Relaxed crystal structures

PbI2 (I-42d), relaxed in r2SCAN+rVV10:
{"group": "I-42d", "cell": {"a": 6.573, "c": 13.73}, "sites": [["Pb", "4a", 0, 0, 0], ["I", "8d", 0.3043, 0.25, 0.125]]}

PbI2 (Pa-3), relaxed in r2SCAN+rVV10:
{"group": "Pa-3", "cell": {"a": 7.903}, "sites": [["Pb", "4a", 0, 0, 0], ["I", "8c", 0.3475, 0.3475, 0.3475]]}

PbI2 (R-3), relaxed in r2SCAN+rVV10:
{"group": "R-3", "cell": {"a": 7.728, "c": 22.896}, "sites": [["Pb", "3a", 0, 0, 0], ["Pb", "6c", 0, 0, 0.1756], ["I", "18f", 0.3172, 0.342, 0.0854]]}

PbI2 (P42/mnm), relaxed in r2SCAN+rVV10:
{"group": "P4_2/mnm", "cell": {"a": 7.592, "c": 4.747}, "sites": [["Pb", "2a", 0, 0, 0], ["I", "4f", 0.2985, 0.2985, 0]]}
